Relaxed structures from a DFT study of interstitial H in a stack of amorphous HfO2 between TiN(001) electrodes

They can include metastable forms and reference structures, such as a clean host or a free molecule. Learned potentials proposed many of the starting structures, and made any amorphous part.

A periodic cell (HHf53N65O106Ti65), relaxed in r2SCAN:
290
Lattice="10.79 0 0 0 10.79 0 -0.3902 -0.1193 27.2244" pbc="T T T"
Ti 2.407 0.701 0.042
N 4.489 1.15 0.043
Ti 1.625 4.93 0.046
Ti 5.704 5.715 0.02
N 7.778 6.147 0.046
N 1.153 6.941 0.021
Ti 3.248 7.34 0.045
N 0.329 0.307 0.06
Ti 6.55 1.669 0.061
N 8.633 1.984 0.064
Ti 10.7 2.307 0.083
Ti 8.167 4.062 0.055
Ti 9.853 6.553 0.077
Ti 7.322 8.133 0.058
Ti 0.76 9.028 0.097
Ti 4.877 9.883 0.072
Ti 9.081 10.764 0.109
Ti 2.003 2.794 2.035
Ti 2.823 9.454 2.047
N 2.408 0.733 2.135
Ti 4.479 1.141 2.122
N 6.557 1.569 2.129
Ti 8.643 1.977 2.143
N 10.709 2.393 2.129
N 4.072 3.222 2.07
Ti 6.133 3.634 2.069
N 8.211 4.057 2.12
Ti 10.304 4.47 2.083
N 1.576 4.881 2.091
Ti 3.628 5.296 2.089
N 5.713 5.711 2.086
Ti 7.788 6.144 2.136
N 9.865 6.545 2.135
Ti 1.151 6.944 2.124
N 3.231 7.37 2.105
Ti 5.32 7.786 2.126
N 7.375 8.209 2.119
Ti 9.443 8.618 2.077
N 4.886 9.862 2.135
Ti 6.949 10.293 2.066
Ti 0.333 0.339 2.163
N 0.743 9.037 2.15
N 9.046 10.704 2.15
Ti 4.219 3.21 4.148
N 4.482 1.142 4.245
Ti 10.645 2.388 4.228
N 1.963 2.774 4.189
N 6.166 3.64 4.207
Ti 8.192 4.05 4.226
N 10.278 4.471 4.222
Ti 1.517 5.016 4.152
N 3.635 5.281 4.212
Ti 5.705 5.721 4.217
N 7.793 6.132 4.235
N 1.143 6.988 4.225
Ti 3.232 7.39 4.223
N 5.311 7.788 4.216
Ti 7.387 8.215 4.242
N 9.447 8.621 4.246
Ti 0.738 9.02 4.243
N 2.822 9.443 4.242
Ti 4.896 9.861 4.245
N 6.969 10.268 4.238
N 0.329 0.318 4.274
Ti 2.412 0.665 4.265
Ti 6.575 1.538 4.256
N 8.622 1.969 4.252
Ti 9.857 6.55 4.254
Ti 9.041 10.685 4.275
H 2.439 3.466 4.807
N 4.04 3.2 6.319
Ti 6.123 3.622 6.337
N 8.209 4.036 6.338
Ti 10.309 4.462 6.342
N 5.714 5.699 6.303
Ti 7.802 6.114 6.348
Ti 1.127 6.949 6.322
N 3.226 7.365 6.315
Ti 5.331 7.784 6.303
N 7.392 8.196 6.345
Ti 0.32 0.33 6.384
N 2.382 0.731 6.377
Ti 4.445 1.176 6.393
N 6.548 1.549 6.356
Ti 8.627 1.974 6.366
N 10.682 2.384 6.398
N 1.558 4.864 6.362
Ti 3.639 5.244 6.37
N 9.872 6.531 6.357
Ti 9.466 8.608 6.394
N 0.735 9.034 6.36
Ti 2.805 9.474 6.426
N 4.887 9.864 6.355
Ti 6.961 10.257 6.394
N 9.036 10.685 6.397
Ti 1.928 2.742 6.506
Ti 3.234 7.336 8.284
Ti 2.329 0.748 8.448
Ti 6.562 1.53 8.409
Ti 4.061 3.292 8.41
N 6.126 3.622 8.385
Ti 8.184 3.969 8.395
N 10.282 4.458 8.441
Ti 5.71 5.734 8.359
Ti 9.954 6.494 8.428
N 1.164 6.963 8.426
N 5.313 7.785 8.406
Ti 7.389 8.22 8.403
Ti 0.719 8.983 8.409
Ti 4.937 9.793 8.4
N 8.577 1.949 8.536
Ti 10.646 2.443 8.549
N 1.948 2.815 8.512
Ti 1.522 4.891 8.518
N 3.638 5.326 8.53
N 7.804 6.099 8.48
Ti 9.025 10.695 8.476
N 0.311 0.322 8.579
N 4.447 1.167 8.552
N 9.488 8.596 8.563
N 2.831 9.404 8.552
N 6.959 10.229 8.579
O 5.733 5.752 10.416
O 10.374 2.283 10.529
O 8.179 4.029 10.452
O 7.634 8.126 10.483
O 0.754 9.209 10.53
O 2.438 0.564 10.643
O 6.528 1.286 10.585
O 4.082 3.342 10.608
O 1.676 5.185 10.588
Hf 7.692 5.961 10.626
O 9.832 6.473 10.597
O 4.795 10.039 10.643
Hf 4.437 1.411 10.71
Hf 3.773 5.337 10.726
Hf 2.839 9.246 10.674
O 8.999 10.63 10.702
O 3.428 7.379 11.147
Hf 0.297 0.569 11.21
Hf 9.718 8.48 11.167
Hf 8.308 2.204 11.253
Hf 6.775 9.866 11.262
Hf 0.542 5.571 12.18
O 5.708 8.461 12.539
O 8.331 8.994 12.643
O 7.638 6.11 12.683
O 1.275 1.364 12.8
O 9.577 1.549 12.821
O 4.162 1.626 12.78
O 7.218 3.027 12.755
O 4.219 5.403 12.813
O 10.495 7.397 12.778
O 2.627 9.263 12.834
O -0.113 9.91 12.803
O 6.971 0.252 12.95
O 10 4.311 12.972
O 1.876 3.991 13.065
Hf 3.974 7.481 13.275
O 1.87 6.594 13.532
Hf 2.78 0.427 13.745
Hf 3.786 3.588 13.697
Hf 7.187 7.765 13.813
Hf 8.956 10.643 13.81
Hf 7.778 4.471 13.875
Hf 0.38 2.847 13.965
Hf 0.829 8.454 14.132
O 5.469 7.162 14.686
O 4.422 10.281 14.725
Hf 6.092 0.72 14.775
O 2.444 2.185 14.84
O 7.367 9.392 15.016
O 5.002 2.347 15.139
O 6.251 4.694 15.097
O 8.04 1.163 15.176
O 2.938 7.888 15.179
O 1.739 10.142 15.175
O 9.921 9.569 15.322
O 8.956 3.856 15.379
O 0.578 4.62 15.438
O 8.174 6.534 15.361
O -0.093 1.533 15.499
O 3.439 4.516 15.484
Hf 2.043 5.974 15.611
O 0.291 7.157 15.798
Hf 9.745 5.503 16.41
Hf 6.207 6.199 16.394
Hf 3.762 9.404 16.454
Hf 3.537 2.606 16.61
O 6.193 -0.043 16.734
Hf 9.031 2.281 16.656
Hf 0.406 10.62 16.654
Hf 8.017 9.617 16.934
O 3.289 0.658 17.076
O 4.795 7.756 17.123
O 9.336 0.411 17.419
O 7.355 2.408 17.673
O 10.194 3.629 17.705
O 7.682 5.259 17.701
O 2.106 6.364 17.68
O 1.979 9.288 17.713
O 5.019 5.193 17.81
O 7.263 7.867 17.843
O 4.935 2.513 18.041
O 2.369 3.596 17.991
O 10.134 9.095 17.989
O 1.023 1.093 18.125
O 10.058 6.401 18.275
Hf 0.8 7.736 18.523
O 4.488 9.873 18.488
Hf 5.951 0.82 18.673
Hf 6.397 3.848 18.689
O 7.565 10.405 18.85
Hf 3.292 5.225 18.953
Hf 2.676 0.104 19.059
Hf 0.684 2.88 19.125
Hf 5.389 8.094 19.055
Hf 8.316 6.516 19.407
Hf 9.523 10.382 19.594
O 9.743 1.6 19.793
O 3.801 7.046 19.934
O 6.829 2.117 20.077
O 6.385 6.628 20.09
O 0.707 10.048 20.109
O 4.437 1.004 20.193
O 4.697 4.217 20.23
O 7.624 4.542 20.237
O 8.65 8.48 20.191
O 1.959 1.638 20.423
O 2.068 4.364 20.409
O 1.153 7.09 20.391
O 10.344 3.824 20.553
O 5.957 9.339 20.612
O 3.057 9.644 20.763
Hf 8.537 2.805 20.869
O 9.367 6.255 21.196
Hf 3.435 2.848 21.492
Hf 0.447 5.363 21.505
Hf 5.752 5.371 21.68
Hf 1.508 -0.014 21.84
Hf 2.789 7.642 21.767
Hf 7.657 9.068 21.843
Hf 4.719 10.443 21.811
O 9.061 10.625 21.788
O 3.298 0.961 22.557
O 6.657 7.242 22.644
O 4.98 3.505 22.696
O 4.171 6.173 22.661
O 8.419 2.374 22.78
O 1.72 6.238 22.827
O 4.271 8.671 22.782
O 1.709 9.115 22.92
O 2.223 3.547 22.955
O 7.093 4.783 23.013
O 6.441 10.382 22.955
O 0.54 1.212 23.051
O 10.078 4.808 23.114
Hf 8.549 6.204 23.066
O 8.998 8.21 23.104
Hf 9.437 0.995 23.593
Hf 2.961 5.235 24.303
Hf 5.176 7.558 24.301
Hf 5.941 3.596 24.599
Hf 1.732 2.388 24.682
O 5.131 5.559 24.985
O 3.09 7.258 24.985
Hf 2.331 9.277 24.964
O 8.57 10.522 24.957
O 6.123 1.617 25.067
O 10.353 2.305 25.059
O 3.623 3.31 25.093
Hf 9.85 4.318 25.1
O 1.198 4.572 25.148
O 9.257 6.392 25.052
O 6.946 8.283 25.116
Hf 9.215 8.478 25.118
O 4.55 9.544 25.126
Hf 6.401 10.449 25.066
O 2.134 0.502 25.159
O 7.866 3.895 25.24
O 0.345 8.938 25.214
N 1.615 2.639 27.049
N 5.739 3.562 27.056
N 2.439 9.294 27.129
Ti 3.691 3.088 27.205
N 9.905 4.34 27.201
N 3.248 5.187 27.168
N 4.926 7.657 27.194
N 9.041 8.522 27.219
N 6.574 10.208 27.178
